Relaxed structures: Pm-3m LiTl(100) on P63/m Nb3Te4(10-10)

10 cells of LiTl(100) on 3 of Nb3Te4(10-10), with [03-1] along [1-210]; the film is strained by +0.9% and −0.9% in the plane and +0.2% along its normal. The learned potential PET-MAD placed the film on the substrate, for up to three pairs of terminations. DFT then relaxed up to 6 Å on each side of the interface, with the rest of the substrate held and the rest of the film rigid, and the same atoms of each slab alone.

The interface (40 Li, 36 Nb, 48 Te and 40 Tl atoms), relaxed in r2SCAN+rVV10:
164
Lattice="0 10.7519 0 -10.9446 0 0 0 0 44.8" pbc="T T F"
Te -8.206 1.991 7.292
Te -4.557 1.991 7.292
Te -0.909 1.991 7.292
Te -10.031 5.29 7.608
Te -6.383 5.29 7.608
Te -2.735 5.29 7.608
Te -10.032 9.3 7.795
Te -6.384 9.3 7.795
Te -2.735 9.3 7.795
Nb -8.208 7.309 8.528
Nb -4.559 7.309 8.528
Nb -0.911 7.309 8.528
Nb -10.032 1.357 9.26
Nb -6.384 1.357 9.26
Nb -2.736 1.357 9.26
Nb -8.209 3.821 9.373
Nb -4.561 3.821 9.373
Nb -0.913 3.821 9.373
Nb -10.034 8.433 10.488
Nb -6.386 8.433 10.488
Nb -2.738 8.433 10.488
Te -8.207 10.644 10.928
Te -4.559 10.644 10.928
Te -0.911 10.644 10.928
Te -8.211 6.372 11.086
Te -4.563 6.372 11.086
Te -0.914 6.372 11.086
Te -10.032 3.154 11.374
Te -6.383 3.154 11.374
Te -2.735 3.154 11.374
Nb -10.033 0.667 13.073
Nb -6.384 0.667 13.073
Nb -2.736 0.667 13.073
Te -10.033 8.653 13.414
Te -6.384 8.653 13.414
Te -2.736 8.653 13.414
Te -8.208 2.099 14.617
Te -4.56 2.099 14.617
Te -0.912 2.099 14.617
Nb -8.208 10.085 14.958
Nb -4.56 10.085 14.958
Nb -0.912 10.085 14.958
Te -8.208 7.535 16.552
Te -4.56 7.535 16.552
Te -0.912 7.535 16.552
Te -10.033 0 17.119
Te -6.384 0 17.119
Te -2.736 0 17.119
Te -10.033 4.258 17.154
Te -6.384 4.258 17.154
Te -2.736 4.258 17.154
Nb -8.208 2.205 17.622
Nb -4.56 2.205 17.622
Nb -0.912 2.205 17.622
Nb -10.033 6.914 18.565
Nb -6.384 6.914 18.565
Nb -2.736 6.914 18.565
Nb -8.208 9.214 18.777
Nb -4.56 9.214 18.777
Nb -0.912 9.214 18.777
Nb -10.036 3.173 19.726
Nb -6.371 3.163 19.717
Nb -2.741 3.168 19.718
Te -8.207 1.137 20.212
Te -4.555 1.127 20.211
Te -0.914 1.135 20.212
Te -8.2 5.362 20.242
Te -4.558 5.373 20.239
Te -0.932 5.364 20.247
Te -10.034 8.618 20.772
Te -6.39 8.628 20.767
Te -2.737 8.625 20.771
Nb -10.061 6.03 22.398
Nb -6.362 6.092 22.406
Nb -2.773 6.115 22.432
Te -10.037 3.213 22.835
Te -6.338 3.265 22.869
Te -2.746 3.29 22.897
Te -8.247 7.614 23.797
Te -0.901 7.63 23.802
Te -4.625 7.755 23.804
Nb -8.2 4.808 24.163
Nb -0.895 4.843 24.229
Nb -4.553 4.948 24.208
Li -1.614 1.582 25.154
Li -9.041 1.994 25.264
Li -4.793 10.272 25.374
Li -6.111 2.978 25.631
Li -9.98 6.433 25.566
Li -2.911 7.017 25.602
Li -6.556 6.729 25.651
Li -8.109 9.578 25.773
Li -0.382 8.895 26.062
Li -2.646 4.081 26.201
Tl -0.055 3.468 26.791
Tl -8.046 4.475 27.035
Tl -4.763 5.336 27.235
Tl -6.922 0.96 27.322
Tl -3.884 1.958 27.264
Tl -10.18 0.262 27.364
Tl -2.655 9.764 27.371
Tl -1.199 6.376 27.518
Tl -5.825 8.65 27.545
Tl -9.058 7.718 27.678
Li -1.466 1.278 28.905
Li -9.1 2.372 28.916
Li -5.931 3.266 28.976
Li -6.874 6.384 29.011
Li -3.587 7.482 28.953
Li -0.444 8.745 29.036
Li -2.56 4.288 29.076
Li -10.075 5.306 29.068
Li -4.748 0.04 29.163
Li -8.017 9.834 29.155
Tl -10.203 0.054 30.676
Tl -6.92 1.13 30.676
Tl -3.637 2.205 30.676
Tl -0.353 3.28 30.676
Tl -8.014 4.355 30.676
Tl -4.731 5.43 30.676
Tl -1.448 6.506 30.676
Tl -9.109 7.581 30.676
Tl -5.825 8.656 30.676
Tl -2.542 9.731 30.676
Li -4.731 0.054 32.394
Li -1.448 1.13 32.394
Li -9.109 2.205 32.394
Li -5.825 3.28 32.394
Li -2.542 4.355 32.394
Li -10.203 5.43 32.394
Li -6.92 6.506 32.394
Li -3.637 7.581 32.394
Li -0.353 8.656 32.394
Li -8.014 9.731 32.394
Tl -10.211 0.05 34.099
Tl -6.928 1.125 34.099
Tl -3.644 2.2 34.099
Tl -0.361 3.276 34.099
Tl -8.022 4.351 34.099
Tl -4.739 5.426 34.099
Tl -1.455 6.501 34.099
Tl -9.117 7.576 34.099
Tl -5.833 8.652 34.099
Tl -2.55 9.727 34.099
Li -4.735 0.051 35.667
Li -1.451 1.126 35.667
Li -9.112 2.201 35.667
Li -5.829 3.277 35.667
Li -2.546 4.352 35.667
Li -10.207 5.427 35.667
Li -6.923 6.502 35.667
Li -3.64 7.577 35.667
Li -0.357 8.653 35.667
Li -8.018 9.728 35.667
Tl -10.211 0.045 37.539
Tl -6.928 1.12 37.539
Tl -3.645 2.195 37.539
Tl -0.361 3.27 37.539
Tl -8.022 4.345 37.539
Tl -4.739 5.421 37.539
Tl -1.456 6.496 37.539
Tl -9.117 7.571 37.539
Tl -5.833 8.646 37.539
Tl -2.55 9.721 37.539

The strained slab of Pm-3m LiTl(100) alone (40 Li and 40 Tl atoms), relaxed in r2SCAN+rVV10:
80
Lattice="0 10.7519 0 -10.9446 0 0 0 0 25.6" pbc="T T F"
Li -4.736 0.038 6.947
Li -1.453 1.113 6.947
Li -9.114 2.189 6.947
Li -5.83 3.264 6.947
Li -2.547 4.339 6.947
Li -10.208 5.414 6.947
Li -6.925 6.489 6.947
Li -3.642 7.565 6.947
Li -0.358 8.64 6.947
Li -8.019 9.715 6.947
Tl -10.207 0.038 8.463
Tl -6.924 1.114 8.463
Tl -3.64 2.189 8.463
Tl -0.357 3.264 8.463
Tl -8.018 4.339 8.463
Tl -4.735 5.414 8.463
Tl -1.452 6.49 8.463
Tl -9.113 7.565 8.463
Tl -5.829 8.64 8.463
Tl -2.546 9.715 8.463
Li -4.732 0.039 10.14
Li -1.449 1.115 10.14
Li -9.11 2.19 10.14
Li -5.827 3.265 10.14
Li -2.543 4.34 10.14
Li -10.204 5.415 10.14
Li -6.921 6.49 10.14
Li -3.638 7.566 10.14
Li -0.354 8.641 10.14
Li -8.016 9.716 10.14
Tl -10.202 0.04 11.787
Tl -6.918 1.115 11.787
Tl -3.635 2.19 11.787
Tl -0.352 3.266 11.787
Tl -8.013 4.341 11.787
Tl -4.729 5.416 11.787
Tl -1.446 6.491 11.787
Tl -9.107 7.566 11.787
Tl -5.824 8.642 11.787
Tl -2.541 9.717 11.787
Li -4.729 0.04 13.504
Li -1.446 1.115 13.504
Li -9.107 2.19 13.504
Li -5.824 3.266 13.504
Li -2.541 4.341 13.504
Li -10.202 5.416 13.504
Li -6.918 6.491 13.504
Li -3.635 7.566 13.504
Li -0.352 8.642 13.504
Li -8.013 9.717 13.504
Tl -10.21 0.036 15.21
Tl -6.926 1.111 15.21
Tl -3.643 2.186 15.21
Tl -0.359 3.261 15.21
Tl -8.021 4.336 15.21
Tl -4.737 5.412 15.21
Tl -1.454 6.487 15.21
Tl -9.115 7.562 15.21
Tl -5.832 8.637 15.21
Tl -2.548 9.712 15.21
Li -4.733 0.037 16.778
Li -1.45 1.112 16.778
Li -9.111 2.187 16.778
Li -5.827 3.262 16.778
Li -2.544 4.337 16.778
Li -10.205 5.412 16.778
Li -6.922 6.488 16.778
Li -3.639 7.563 16.778
Li -0.355 8.638 16.778
Li -8.016 9.713 16.778
Tl -10.21 0.03 18.649
Tl -6.926 1.105 18.649
Tl -3.643 2.18 18.649
Tl -0.36 3.256 18.649
Tl -8.021 4.331 18.649
Tl -4.737 5.406 18.649
Tl -1.454 6.481 18.649
Tl -9.115 7.556 18.649
Tl -5.832 8.632 18.649
Tl -2.549 9.707 18.649

The interface (40 Li, 36 Nb, 48 Te and 40 Tl atoms), relaxed in r2SCAN+rVV10:
164
Lattice="0 10.7519 0 -10.9446 0 0 0 0 44.8" pbc="T T F"
Te -8.206 1.991 7.083
Te -4.557 1.991 7.083
Te -0.909 1.991 7.083
Te -10.031 5.29 7.399
Te -6.383 5.29 7.399
Te -2.735 5.29 7.399
Te -10.032 9.3 7.586
Te -6.384 9.3 7.586
Te -2.735 9.3 7.586
Nb -8.208 7.309 8.319
Nb -4.559 7.309 8.319
Nb -0.911 7.309 8.319
Nb -10.032 1.357 9.051
Nb -6.384 1.357 9.051
Nb -2.736 1.357 9.051
Nb -8.209 3.821 9.164
Nb -4.561 3.821 9.164
Nb -0.913 3.821 9.164
Nb -10.034 8.433 10.279
Nb -6.386 8.433 10.279
Nb -2.738 8.433 10.279
Te -8.207 10.644 10.719
Te -4.559 10.644 10.719
Te -0.911 10.644 10.719
Te -8.211 6.372 10.877
Te -4.563 6.372 10.877
Te -0.914 6.372 10.877
Te -10.032 3.154 11.165
Te -6.383 3.154 11.165
Te -2.735 3.154 11.165
Nb -10.033 0.667 12.864
Nb -6.384 0.667 12.864
Nb -2.736 0.667 12.864
Te -10.033 8.653 13.205
Te -6.384 8.653 13.205
Te -2.736 8.653 13.205
Te -8.208 2.099 14.407
Te -4.56 2.099 14.407
Te -0.912 2.099 14.407
Nb -8.208 10.085 14.749
Nb -4.56 10.085 14.749
Nb -0.912 10.085 14.749
Te -8.208 7.535 16.343
Te -4.56 7.535 16.343
Te -0.912 7.535 16.343
Te -10.033 0 16.91
Te -6.384 0 16.91
Te -2.736 0 16.91
Te -10.033 4.258 16.945
Te -6.384 4.258 16.945
Te -2.736 4.258 16.945
Nb -8.208 2.205 17.413
Nb -4.56 2.205 17.413
Nb -0.912 2.205 17.413
Nb -10.033 6.914 18.356
Nb -6.384 6.914 18.356
Nb -2.736 6.914 18.356
Nb -8.208 9.214 18.568
Nb -4.56 9.214 18.568
Nb -0.912 9.214 18.568
Nb -10.037 3.175 19.521
Nb -6.386 3.173 19.521
Nb -2.72 3.17 19.517
Te -8.21 1.135 20.001
Te -4.556 1.14 20.004
Te -0.907 1.127 19.998
Te -8.211 5.367 20.014
Te -4.552 5.358 20.021
Te -0.914 5.367 20.013
Te -10.032 8.628 20.558
Te -6.377 8.619 20.566
Te -2.74 8.617 20.568
Nb -10.049 6.076 22.149
Nb -6.386 6.03 22.155
Nb -2.72 6.044 22.179
Te -6.41 3.247 22.629
Te -10.039 3.296 22.627
Te -2.69 3.266 22.631
Te -8.198 7.607 23.531
Te -0.931 7.643 23.535
Te -4.579 7.495 23.614
Nb -4.532 4.748 24.049
Nb -8.202 4.87 23.995
Nb -0.874 4.869 24.077
Tl -8.554 0.73 25.488
Tl -5.224 2.016 25.698
Tl -0.869 10.392 25.94
Tl -2.031 2.786 25.976
Tl -4.027 9.456 26.107
Tl -9.796 3.761 26.197
Tl -2.933 6.071 26.17
Tl -10.457 6.913 26.165
Tl -6.405 5.188 26.29
Tl -7.265 8.377 26.348
Li -6.28 10.621 27.701
Li -7.533 2.835 27.757
Li -4.202 3.955 27.788
Li -9.677 9.24 27.788
Li -3.077 0.807 27.875
Li -10.745 1.755 27.929
Li -0.889 4.992 27.902
Li -5.094 7.159 27.926
Li -1.949 8.175 27.866
Li -8.476 6.081 27.999
Tl -8.525 0.663 29.4
Tl -0.888 10.364 29.449
Tl -5.294 1.822 29.459
Tl -2.02 2.885 29.479
Tl -9.653 3.914 29.515
Tl -6.325 4.974 29.494
Tl -4.176 9.37 29.504
Tl -3.037 6.061 29.553
Tl -10.729 7.161 29.576
Tl -7.427 8.294 29.59
Li -3.07 0.713 31.178
Li -10.731 1.789 31.178
Li -7.448 2.864 31.178
Li -4.164 3.939 31.178
Li -0.881 5.014 31.178
Li -8.542 6.089 31.178
Li -5.259 7.165 31.178
Li -1.976 8.24 31.178
Li -9.637 9.315 31.178
Li -6.353 10.39 31.178
Tl -8.542 0.713 32.895
Tl -5.259 1.789 32.895
Tl -1.976 2.864 32.895
Tl -9.637 3.939 32.895
Tl -6.353 5.014 32.895
Tl -3.07 6.089 32.895
Tl -10.731 7.165 32.895
Tl -7.448 8.24 32.895
Tl -4.164 9.315 32.895
Tl -0.881 10.39 32.895
Li -3.072 0.714 34.556
Li -10.733 1.789 34.556
Li -7.45 2.864 34.556
Li -4.166 3.939 34.556
Li -0.883 5.015 34.556
Li -8.544 6.09 34.556
Li -5.261 7.165 34.556
Li -1.977 8.24 34.556
Li -9.639 9.315 34.556
Li -6.355 10.39 34.556
Tl -8.551 0.711 36.266
Tl -5.268 1.786 36.266
Tl -1.985 2.862 36.266
Tl -9.646 3.937 36.266
Tl -6.362 5.012 36.266
Tl -3.079 6.087 36.266
Tl -10.74 7.162 36.266
Tl -7.457 8.238 36.266
Tl -4.173 9.313 36.266
Tl -0.89 10.388 36.266
Li -3.082 0.71 37.735
Li -10.743 1.786 37.735
Li -7.46 2.861 37.735
Li -4.176 3.936 37.735
Li -0.893 5.011 37.735
Li -8.554 6.086 37.735
Li -5.271 7.162 37.735
Li -1.988 8.237 37.735
Li -9.649 9.312 37.735
Li -6.365 10.387 37.735

The strained slab of Pm-3m LiTl(100) alone (40 Li and 40 Tl atoms), relaxed in r2SCAN+rVV10:
80
Lattice="0 10.7519 0 -10.9446 0 0 0 0 25.6" pbc="T T F"
Tl -5.262 1.77 6.944
Tl -1.989 2.848 6.944
Tl -6.362 5.002 6.937
Tl -3.076 6.072 6.941
Tl -10.734 7.167 6.933
Tl -7.443 8.235 6.942
Tl -0.888 10.384 6.946
Tl -8.552 0.702 6.95
Tl -9.664 3.929 6.959
Tl -4.173 9.304 6.95
Li -3.073 0.705 8.836
Li -10.737 1.782 8.836
Li -7.449 2.86 8.822
Li -4.169 3.93 8.827
Li -0.877 5.01 8.83
Li -8.546 6.088 8.819
Li -5.262 7.156 8.832
Li -1.982 8.234 8.826
Li -9.64 9.309 8.836
Li -6.358 10.384 8.832
Tl -8.544 0.714 10.404
Tl -5.263 1.786 10.404
Tl -1.979 2.862 10.403
Tl -9.639 3.935 10.412
Tl -6.36 5.009 10.399
Tl -3.074 6.085 10.402
Tl -10.734 7.161 10.401
Tl -7.451 8.234 10.402
Tl -4.169 9.309 10.405
Tl -0.887 10.383 10.407
Li -3.067 0.711 12.11
Li -10.728 1.786 12.11
Li -7.445 2.861 12.11
Li -4.161 3.936 12.11
Li -0.878 5.011 12.11
Li -8.539 6.086 12.11
Li -5.256 7.162 12.11
Li -1.972 8.237 12.11
Li -9.634 9.312 12.11
Li -6.35 10.387 12.11
Tl -8.539 0.711 13.828
Tl -5.256 1.786 13.828
Tl -1.972 2.861 13.828
Tl -9.634 3.936 13.828
Tl -6.35 5.011 13.828
Tl -3.067 6.086 13.828
Tl -10.728 7.162 13.828
Tl -7.445 8.237 13.828
Tl -4.161 9.312 13.828
Tl -0.878 10.387 13.828
Li -3.069 0.711 15.488
Li -10.73 1.786 15.488
Li -7.446 2.861 15.488
Li -4.163 3.936 15.488
Li -0.88 5.012 15.488
Li -8.541 6.087 15.488
Li -5.258 7.162 15.488
Li -1.974 8.237 15.488
Li -9.635 9.312 15.488
Li -6.352 10.388 15.488
Tl -8.548 0.708 17.199
Tl -5.265 1.784 17.199
Tl -1.982 2.859 17.199
Tl -9.643 3.934 17.199
Tl -6.359 5.009 17.199
Tl -3.076 6.084 17.199
Tl -10.737 7.16 17.199
Tl -7.454 8.235 17.199
Tl -4.17 9.31 17.199
Tl -0.887 10.385 17.199
Li -3.079 0.708 18.667
Li -10.74 1.783 18.667
Li -7.457 2.858 18.667
Li -4.173 3.933 18.667
Li -0.89 5.008 18.667
Li -8.551 6.083 18.667
Li -5.268 7.159 18.667
Li -1.984 8.234 18.667
Li -9.646 9.309 18.667
Li -6.362 10.384 18.667

The interface (40 Li, 36 Nb, 48 Te and 40 Tl atoms), relaxed in r2SCAN+rVV10:
164
Lattice="0 10.7519 0 -10.9446 0 0 0 0 44.8" pbc="T T F"
Te -10.031 3.239 7.13
Te -6.383 3.239 7.13
Te -2.735 3.239 7.13
Nb -10.032 5.915 7.126
Nb -6.384 5.915 7.126
Nb -2.736 5.915 7.126
Te -8.21 7.57 8.391
Te -4.562 7.57 8.391
Te -0.914 7.57 8.391
Nb -8.206 4.706 8.764
Nb -4.558 4.706 8.764
Nb -0.909 4.706 8.764
Te -8.21 2.136 10.393
Te -4.562 2.136 10.393
Te -0.913 2.136 10.393
Te -10.031 5.372 10.955
Te -6.383 5.372 10.955
Te -2.735 5.372 10.955
Te -10.032 9.61 10.97
Te -6.384 9.61 10.97
Te -2.736 9.61 10.97
Nb -8.21 7.571 11.454
Nb -4.562 7.571 11.454
Nb -0.913 7.571 11.454
Nb -10.033 1.538 12.401
Nb -6.384 1.538 12.401
Nb -2.736 1.538 12.401
Nb -8.208 3.838 12.614
Nb -4.56 3.838 12.614
Nb -0.912 3.838 12.614
Nb -10.033 8.547 13.556
Nb -6.384 8.547 13.556
Nb -2.736 8.547 13.556
Te -8.208 6.494 14.025
Te -4.56 6.494 14.025
Te -0.912 6.494 14.025
Te -8.208 0 14.059
Te -4.56 0 14.059
Te -0.912 0 14.059
Te -10.033 3.217 14.626
Te -6.384 3.217 14.626
Te -2.736 3.217 14.626
Nb -10.033 0.667 16.221
Nb -6.384 0.667 16.221
Nb -2.736 0.667 16.221
Te -10.033 8.653 16.562
Te -6.384 8.653 16.562
Te -2.736 8.653 16.562
Te -8.208 2.099 17.765
Te -4.56 2.099 17.765
Te -0.912 2.099 17.765
Nb -8.208 10.085 18.106
Nb -4.56 10.085 18.106
Nb -0.912 10.085 18.106
Te -8.223 7.57 19.743
Te -4.555 7.58 19.776
Te -0.924 7.58 19.776
Te -10.043 4.38 20.126
Te -6.399 4.383 20.099
Te -2.747 4.381 20.092
Te -10.052 0.07 20.268
Te -6.37 0.058 20.263
Te -2.744 0.071 20.274
Nb -8.207 2.321 20.665
Nb -4.589 2.326 20.676
Nb -0.929 2.327 20.685
Nb -6.4 6.929 21.738
Nb -10.033 6.966 21.766
Nb -2.736 6.953 21.786
Nb -8.212 9.296 21.893
Nb -4.542 9.281 21.947
Nb -0.939 9.292 21.939
Nb -6.399 3.377 22.638
Nb -2.749 3.4 22.624
Nb -10.006 3.348 22.65
Te -8.175 1.348 23.337
Te -4.537 1.422 23.406
Te -0.928 1.452 23.429
Te -8.25 5.41 23.477
Te -4.581 5.401 23.506
Te -0.91 5.361 23.621
Te -6.41 8.661 23.884
Te -10.022 8.773 23.907
Te -2.725 8.687 23.98
Li -4.659 9.96 25.549
Li -5.936 2.132 25.726
Li -2.309 3.108 25.686
Li -6.643 5.559 25.673
Li -1.325 10.594 25.677
Li -10.049 4.484 25.759
Li -3.453 6.487 25.754
Li -0.36 7.333 25.83
Li -9.14 1.139 25.885
Li -8.1 8.643 25.988
Tl -3.576 1.09 27.514
Tl -0.291 2.185 27.55
Tl -7.936 3.32 27.519
Tl -4.64 4.274 27.496
Tl -6.843 0.03 27.556
Tl -1.415 5.329 27.609
Tl -9.023 6.462 27.608
Tl -5.721 7.589 27.575
Tl -2.497 8.629 27.64
Tl -10.201 9.724 27.64
Li -1.418 0.06 29.245
Li -9.029 1.133 29.229
Li -5.765 2.171 29.231
Li -2.492 3.213 29.241
Li -10.129 4.322 29.24
Li -6.827 5.401 29.231
Li -3.592 6.445 29.229
Li -0.283 7.522 29.223
Li -7.944 8.633 29.209
Li -4.683 9.725 29.238
Tl -6.856 0.024 30.838
Tl -3.573 1.099 30.838
Tl -0.289 2.175 30.838
Tl -7.951 3.25 30.838
Tl -4.667 4.325 30.838
Tl -1.384 5.4 30.838
Tl -9.045 6.475 30.838
Tl -5.762 7.551 30.838
Tl -2.478 8.626 30.838
Tl -10.14 9.701 30.838
Li -1.384 0.024 32.556
Li -9.045 1.099 32.556
Li -5.762 2.175 32.556
Li -2.478 3.25 32.556
Li -10.14 4.325 32.556
Li -6.856 5.4 32.556
Li -3.573 6.475 32.556
Li -0.289 7.551 32.556
Li -7.951 8.626 32.556
Li -4.667 9.701 32.556
Tl -6.864 0.02 34.262
Tl -3.58 1.095 34.262
Tl -0.297 2.17 34.262
Tl -7.958 3.245 34.262
Tl -4.675 4.321 34.262
Tl -1.392 5.396 34.262
Tl -9.053 6.471 34.262
Tl -5.769 7.546 34.262
Tl -2.486 8.621 34.262
Tl -10.147 9.697 34.262
Li -1.387 0.021 35.829
Li -9.049 1.096 35.829
Li -5.765 2.171 35.829
Li -2.482 3.246 35.829
Li -10.143 4.322 35.829
Li -6.86 5.397 35.829
Li -3.576 6.472 35.829
Li -0.293 7.547 35.829
Li -7.954 8.622 35.829
Li -4.671 9.697 35.829
Tl -6.864 0.014 37.701
Tl -3.581 1.09 37.701
Tl -0.297 2.165 37.701
Tl -7.959 3.24 37.701
Tl -4.675 4.315 37.701
Tl -1.392 5.39 37.701
Tl -9.053 6.466 37.701
Tl -5.77 7.541 37.701
Tl -2.486 8.616 37.701
Tl -10.148 9.691 37.701
